Relaxed point defects in Si (Fd-3m)

Each is one defect in a periodic cell, named by the atoms that it adds and removes. Nearby atoms may have rearranged, and its site needn't be the most stable one. Unless it was free, the lattice is the bulk crystal's, which may come from another functional.

V in place of one Si atom (Si53V, charge -1, atomic moments summing to 1.7 μB), relaxed in r2SCAN:
54
Lattice="8.1664 -8.1664 0 8.1664 0 8.1664 0 -8.1664 8.1664" pbc="T T T"
Si 4.765 -3.401 2.03
Si 7.425 -6.056 2.1
Si 2.108 -0.744 2.1
Si 8.852 -10.225 3.417
Si 6.108 -7.477 3.416
Si 3.402 -4.764 3.405
Si 7.488 -8.842 4.748
Si 10.21 -6.124 4.748
Si 4.753 -6.134 4.769
Si 2.032 -3.414 4.769
Si 7.497 -3.391 4.768
Si 4.775 -0.67 4.767
Si 8.859 -12.935 6.127
Si 6.128 -10.204 6.117
Si 11.571 -10.209 6.12
Si 3.396 -7.47 6.127
Si 8.849 -7.484 6.119
Si 6.123 -4.761 6.121
Si 7.478 -0.691 7.447
Si 7.488 -11.571 7.47
Si 4.76 -8.842 7.47
Si 10.21 -8.845 7.479
Si 2.037 -6.127 7.466
Si 7.487 -6.123 7.478
Si 12.937 -6.124 7.471
Si 4.762 -3.403 7.481
Si 10.21 -3.397 7.472
Si 6.116 -12.918 8.84
Si 11.565 -12.934 8.807
Si 3.415 -10.216 8.84
Si 8.848 -10.212 8.844
Si 14.291 -10.208 8.808
Si 6.12 -7.485 8.844
Si 11.577 -7.483 8.843
Si 8.849 -4.758 8.843
V 8.83 -15.67 8.95
Si 10.216 -11.579 10.19
Si 7.489 -8.843 10.199
Si 12.945 -8.848 10.19
Si 4.752 -6.117 10.191
Si 10.208 -6.124 10.2
Si 7.484 -3.388 10.19
Si 11.588 -15.655 11.581
Si 8.847 -12.91 11.582
Si 14.295 -12.929 11.552
Si 6.128 -10.205 11.57
Si 11.571 -10.204 11.553
Si 8.848 -7.484 11.573
Si 12.933 -11.567 12.912
Si 10.217 -8.848 12.924
Si 7.483 -6.117 12.924
Si 14.295 -15.659 14.287
Si 11.57 -12.93 14.284
Si 8.843 -10.205 14.287

V in place of one Si atom (Si53V, atomic moments summing to 2.4 μB), loosely relaxed in r2SCAN:
54
Lattice="8.1664 -8.1664 0 8.1664 0 8.1664 0 -8.1664 8.1664" pbc="T T T"
Si 7.325 -5.962 2.149
Si 4.764 -3.402 2.056
Si 2.203 -0.84 2.148
Si 8.839 -10.25 3.409
Si 6.081 -7.49 3.411
Si 3.389 -4.776 3.396
Si 7.493 -8.838 4.735
Si 10.205 -6.129 4.733
Si 4.733 -6.128 4.787
Si 2.039 -3.431 4.786
Si 7.489 -3.373 4.784
Si 4.794 -0.677 4.784
Si 8.853 -12.956 6.139
Si 6.129 -10.202 6.092
Si 11.574 -10.211 6.112
Si 3.373 -7.477 6.14
Si 8.849 -7.484 6.103
Si 6.121 -4.759 6.113
Si 7.496 -11.553 7.453
Si 4.777 -8.836 7.453
Si 10.21 -8.844 7.462
Si 1.999 -6.164 7.525
Si 7.488 -6.123 7.462
Si 12.919 -6.13 7.453
Si 4.763 -3.403 7.478
Si 10.204 -3.417 7.454
Si 7.521 -0.649 7.512
Si 6.093 -12.894 8.783
Si 11.564 -12.934 8.804
Si 3.438 -10.24 8.783
Si 8.848 -10.201 8.83
Si 14.294 -10.205 8.804
Si 6.131 -7.484 8.83
Si 11.567 -7.484 8.83
Si 8.848 -4.766 8.831
V 8.836 -15.662 9.136
Si 10.219 -11.562 10.175
Si 12.929 -8.853 10.177
Si 7.495 -8.838 10.19
Si 4.769 -6.115 10.175
Si 10.203 -6.13 10.188
Si 7.478 -3.405 10.176
Si 14.296 -12.933 11.55
Si 11.567 -10.201 11.55
Si 11.613 -15.644 11.573
Si 8.859 -12.887 11.573
Si 6.14 -10.194 11.561
Si 8.848 -7.484 11.566
Si 12.933 -11.566 12.897
Si 10.213 -8.846 12.919
Si 7.485 -6.121 12.92
Si 14.317 -15.655 14.302
Si 11.568 -12.932 14.256
Si 8.848 -10.185 14.301

Ni in place of one Si atom (NiSi53, charge -2, atomic moments summing to 1.1 μB), relaxed in r2SCAN:
54
Lattice="8.1664 -8.1664 0 8.1664 0 8.1664 0 -8.1664 8.1664" pbc="T T T"
Si 7.59 -6.243 1.904
Si 1.926 -0.57 1.902
Si 4.765 -3.401 2.03
Si 8.881 -10.172 3.35
Si 6.159 -7.451 3.354
Si 3.407 -4.758 3.415
Si 7.489 -8.844 4.721
Si 10.206 -6.126 4.724
Si 4.773 -6.141 4.751
Si 2.024 -3.392 4.753
Si 7.503 -3.409 4.755
Si 4.756 -0.663 4.754
Si 6.136 -10.196 6.115
Si 11.576 -10.215 6.121
Si 8.846 -7.485 6.108
Si 6.117 -4.758 6.12
Si 8.899 -12.941 6.166
Si 3.395 -7.434 6.165
Si 7.49 -11.572 7.475
Si 4.761 -8.843 7.476
Si 10.208 -8.847 7.475
Si 7.486 -6.123 7.476
Si 12.933 -6.126 7.476
Si 4.765 -3.402 7.495
Si 10.207 -3.399 7.475
Si 2.028 -6.145 7.604
Si 7.509 -0.651 7.627
Ni 8.853 -15.642 8.72
Si 11.582 -12.918 8.831
Si 14.279 -10.219 8.835
Si 6.148 -12.953 8.854
Si 3.379 -10.184 8.854
Si 8.849 -10.209 8.853
Si 6.125 -7.484 8.854
Si 11.569 -7.487 8.853
Si 8.846 -4.762 8.853
Si 10.216 -11.573 10.21
Si 12.935 -8.852 10.211
Si 7.49 -8.843 10.217
Si 4.76 -6.117 10.21
Si 10.206 -6.127 10.217
Si 7.479 -3.398 10.21
Si 11.533 -15.683 11.518
Si 8.816 -12.968 11.517
Si 14.306 -12.945 11.589
Si 6.121 -10.211 11.581
Si 11.555 -10.193 11.588
Si 8.847 -7.485 11.602
Si 12.932 -11.568 12.926
Si 10.205 -8.839 12.981
Si 7.494 -6.129 12.981
Si 14.305 -15.697 14.336
Si 11.561 -12.939 14.281
Si 8.802 -10.191 14.337

Ni in place of one Si atom (NiSi53), relaxed in r2SCAN:
54
Lattice="8.1664 -8.1664 0 8.1664 0 8.1664 0 -8.1664 8.1664" pbc="T T T"
Si 7.58 -6.241 1.894
Si 1.935 -0.576 1.893
Si 4.767 -3.399 2.037
Si 8.849 -10.178 3.334
Si 6.149 -7.483 3.338
Si 3.406 -4.76 3.394
Si 7.489 -8.843 4.724
Si 4.781 -6.123 4.74
Si 10.205 -6.128 4.727
Si 2.042 -3.39 4.742
Si 7.486 -3.409 4.75
Si 4.752 -0.681 4.747
Si 6.14 -10.194 6.108
Si 11.562 -10.203 6.112
Si 8.846 -7.486 6.1
Si 6.131 -4.768 6.113
Si 8.89 -12.935 6.174
Si 3.408 -7.438 6.169
Si 7.503 -11.549 7.476
Si 4.789 -8.83 7.474
Si 10.202 -8.842 7.471
Si 7.493 -6.128 7.471
Si 12.905 -6.135 7.478
Si 4.761 -3.405 7.456
Si 10.198 -3.422 7.48
Si 2.102 -6.081 7.654
Si 7.428 -0.722 7.693
Ni 8.85 -15.647 8.626
Si 6.143 -12.947 8.793
Si 3.389 -10.186 8.792
Si 11.634 -12.867 8.875
Si 14.218 -10.281 8.883
Si 8.855 -10.195 8.856
Si 6.14 -7.476 8.856
Si 11.554 -7.494 8.857
Si 8.84 -4.776 8.856
Si 10.226 -11.541 10.218
Si 12.897 -8.865 10.222
Si 7.499 -8.833 10.218
Si 4.794 -6.106 10.219
Si 10.198 -6.134 10.219
Si 7.469 -3.433 10.222
Si 11.542 -15.65 11.502
Si 8.85 -12.963 11.499
Si 14.311 -12.951 11.626
Si 6.127 -10.205 11.562
Si 11.546 -10.19 11.627
Si 8.848 -7.485 11.61
Si 12.931 -11.568 12.944
Si 10.196 -8.823 13.004
Si 7.505 -6.14 13.003
Si 14.297 -15.685 14.346
Si 11.555 -12.942 14.274
Si 8.818 -10.192 14.351

Ni in place of one Si atom (NiSi53, charge -4), loosely relaxed in r2SCAN:
54
Lattice="8.1664 -8.1664 0 8.1664 0 8.1664 0 -8.1664 8.1664" pbc="T T T"
Si 1.846 -0.481 1.88
Si 7.533 -6.17 1.955
Si 4.708 -3.345 2.044
Si 8.915 -10.14 3.355
Si 6.157 -7.414 3.383
Si 3.405 -4.759 3.44
Si 7.492 -8.842 4.718
Si 10.208 -6.124 4.722
Si 4.765 -6.152 4.778
Si 2.005 -3.408 4.766
Si 7.508 -3.403 4.778
Si 4.767 -0.647 4.764
Si 6.149 -10.204 6.128
Si 11.575 -10.217 6.125
Si 8.842 -7.478 6.118
Si 6.097 -4.741 6.141
Si 8.912 -12.984 6.172
Si 3.385 -7.431 6.172
Si 7.483 -11.609 7.487
Si 4.745 -8.855 7.477
Si 10.208 -8.846 7.486
Si 7.474 -6.112 7.486
Si 12.969 -6.115 7.488
Si 4.749 -3.389 7.536
Si 10.214 -3.377 7.478
Si 1.935 -6.246 7.603
Si 7.599 -0.57 7.597
Ni 8.747 -15.552 8.815
Si 11.532 -12.982 8.793
Si 14.345 -10.168 8.79
Si 6.102 -12.905 8.927
Si 8.852 -10.234 8.86
Si 3.325 -10.129 8.9
Si 6.111 -7.488 8.859
Si 11.596 -7.489 8.858
Si 8.851 -4.75 8.858
Si 10.215 -11.618 10.212
Si 7.488 -8.856 10.212
Si 12.986 -8.847 10.207
Si 4.726 -6.126 10.215
Si 10.218 -6.125 10.212
Si 7.494 -3.359 10.212
Si 11.506 -15.715 11.524
Si 8.779 -12.957 11.554
Si 14.297 -12.928 11.564
Si 6.116 -10.208 11.603
Si 11.554 -10.184 11.557
Si 8.84 -7.478 11.593
Si 12.926 -11.557 12.92
Si 10.209 -8.845 12.967
Si 7.477 -6.115 12.96
Si 14.335 -15.712 14.336
Si 11.568 -12.945 14.295
Si 8.789 -10.187 14.334

Ni in place of one Si atom (NiSi53, charge -3, atomic moments summing to 0.6 μB), relaxed in r2SCAN:
54
Lattice="8.1664 -8.1664 0 8.1664 0 8.1664 0 -8.1664 8.1664" pbc="T T T"
Si 7.659 -6.304 1.931
Si 4.773 -3.413 2.019
Si 1.917 -0.539 1.986
Si 8.899 -10.173 3.386
Si 6.181 -7.448 3.371
Si 3.42 -4.764 3.419
Si 7.49 -8.854 4.746
Si 4.772 -6.156 4.757
Si 10.222 -6.121 4.75
Si 2.026 -3.411 4.759
Si 7.515 -3.414 4.752
Si 4.77 -0.671 4.757
Si 8.905 -12.959 6.146
Si 6.132 -10.206 6.137
Si 11.583 -10.226 6.123
Si 8.849 -7.483 6.125
Si 6.106 -4.747 6.12
Si 3.379 -7.435 6.151
Si 7.494 -11.603 7.475
Si 10.217 -8.854 7.482
Si 4.738 -8.847 7.479
Si 7.479 -6.113 7.479
Si 12.962 -6.128 7.472
Si 4.762 -3.403 7.525
Si 10.21 -3.367 7.481
Si 1.95 -6.219 7.578
Si 7.565 -0.583 7.567
Ni 8.884 -15.698 8.78
Si 11.538 -12.972 8.792
Si 8.851 -10.228 8.85
Si 14.329 -10.17 8.789
Si 6.116 -7.488 8.85
Si 11.587 -7.485 8.848
Si 8.85 -4.747 8.848
Si 6.186 -12.993 8.886
Si 3.361 -10.16 8.895
Si 10.217 -11.607 10.203
Si 7.487 -8.855 10.206
Si 12.969 -8.846 10.201
Si 4.736 -6.127 10.204
Si 10.216 -6.119 10.205
Si 7.494 -3.361 10.2
Si 8.814 -12.988 11.535
Si 11.545 -15.695 11.558
Si 14.3 -12.927 11.552
Si 6.125 -10.226 11.581
Si 11.565 -10.198 11.556
Si 8.847 -7.484 11.578
Si 12.933 -11.563 12.921
Si 10.211 -8.847 12.949
Si 7.483 -6.117 12.944
Si 14.312 -15.706 14.303
Si 11.571 -12.925 14.304
Si 8.795 -10.183 14.312

Ni in place of one Si atom (NiSi53, charge -1, atomic moments summing to 0.6 μB), relaxed in r2SCAN:
54
Lattice="8.1664 -8.1664 0 8.1664 0 8.1664 0 -8.1664 8.1664" pbc="T T T"
Si 7.631 -6.294 1.962
Si 4.764 -3.402 2.019
Si 1.885 -0.519 1.96
Si 8.853 -10.171 3.367
Si 6.152 -7.482 3.373
Si 3.407 -4.758 3.393
Si 4.777 -6.125 4.741
Si 2.039 -3.39 4.742
Si 7.489 -3.41 4.747
Si 4.754 -0.679 4.745
Si 7.479 -8.854 4.759
Si 10.216 -6.117 4.762
Si 8.897 -12.938 6.145
Si 6.126 -10.209 6.137
Si 11.571 -10.211 6.117
Si 8.846 -7.486 6.12
Si 3.403 -7.437 6.14
Si 6.123 -4.761 6.117
Si 7.506 -11.577 7.478
Si 4.761 -8.827 7.476
Si 10.209 -8.848 7.48
Si 7.486 -6.122 7.481
Si 12.932 -6.141 7.479
Si 4.765 -3.402 7.481
Si 10.192 -3.395 7.481
Si 2.059 -6.124 7.586
Si 7.477 -0.673 7.613
Ni 8.854 -15.642 8.674
Si 6.183 -12.99 8.825
Si 11.595 -12.907 8.833
Si 14.264 -10.232 8.839
Si 3.346 -10.146 8.826
Si 8.855 -10.211 8.856
Si 6.125 -7.478 8.856
Si 11.569 -7.494 8.856
Si 8.84 -4.76 8.857
Si 10.222 -11.572 10.211
Si 12.928 -8.861 10.215
Si 7.493 -8.841 10.207
Si 4.766 -6.108 10.212
Si 10.203 -6.129 10.208
Si 7.473 -3.399 10.213
Si 11.539 -15.652 11.536
Si 8.845 -12.968 11.533
Si 14.304 -12.939 11.594
Si 6.122 -10.212 11.559
Si 11.556 -10.2 11.595
Si 8.847 -7.485 11.591
Si 12.931 -11.568 12.938
Si 10.203 -8.836 12.97
Si 7.496 -6.131 12.971
Si 14.298 -15.692 14.313
Si 11.569 -12.928 14.303
Si 8.807 -10.193 14.318
